Computed properties of Li4Sc3InTe8 (C2/m)

This crystal was derived from LiScTe2 (P-3m1; itself a constructed crystal) by rearranging the Li and Sc atoms into a pattern of space group Pnnm, then replacing 25% of the Sc by In in an ordered pattern.

Method
Our DFT code relaxed the cell in HSE06, with our DFT code's soft PAW datasets, plane waves to 420 eV, Gaussian smearing of 0.02 eV. A copy was also relaxed with r2SCAN (our DFT code) and the machine-learned potential PET-OMAD-S.

Computing times, on virtual CPUs of a shared AMD EPYC server
Method | k-points | One run
HSE06 (our DFT code) | 4×4×4 | 85 s on 6 CPUs
r2SCAN (our DFT code) | 4×4×4 | 64 s on 2 CPUs
MS0 (VASP) | 4×4×4 | not given
HISS+SOC (our DFT code) | 2×2×2 | 2.7 min on 4 CPUs
PET-OMAD-S | n/a | under 1 s on 1 CPU
One run is the wall time to compute the 16-atom cell from scratch, at fixed geometry with those k-points, plus any analysis of its bands, orbitals and charges, which differs between methods.

Spin-orbit coupling is left out of the properties listed below, though the crystal holds Te.

Properties
Method | Band gap (eV) | Formation energy (eV/atom) | Volume per atom (Å³) | Bulk modulus (GPa)
HSE06 | 0.53 | −1.170 | 25.78 | n/a
r2SCAN | 0.26 | −1.178 | 26.12 | n/a
PET-OMAD-S | n/a | −0.999 | 25.11 | 43

In HSE06 the gap is direct in this ordered cell. Local-orbital PBEsol in the program GPAW disagrees on the band gap, giving 0.00 eV. PBEsol in our DFT code disagrees on the band gap, giving 0.00 eV.

Stability
At 0 K, PBEsol in our DFT code finds no imaginary vibration at the zone centre. Its HSE06 energy of mixing from LiScTe2 and LiInTe2 in the Pnnm structure is +8 meV/atom.

Structure
data_Li4Sc3InTe8
_symmetry_space_group_name_H-M 'C2/m'
_symmetry_Int_Tables_number 12
_cell_length_a 13.652
_cell_length_b 8.375
_cell_length_c 9.902
_cell_angle_alpha 90
_cell_angle_beta 133.22
_cell_angle_gamma 90
loop_
_atom_site_label
_atom_site_fract_x
_atom_site_fract_y
_atom_site_fract_z
Li1 0.25 0.25 0
In1 0 0 0.5
Sc1 0 0.5 0.5
Sc2 0 0.2466 0
Li2 0.2449 0 0.4965
Te1 0.0368 0.2545 0.332
Te2 0.2043 0 0.1662
Te3 0.6984 0 0.1604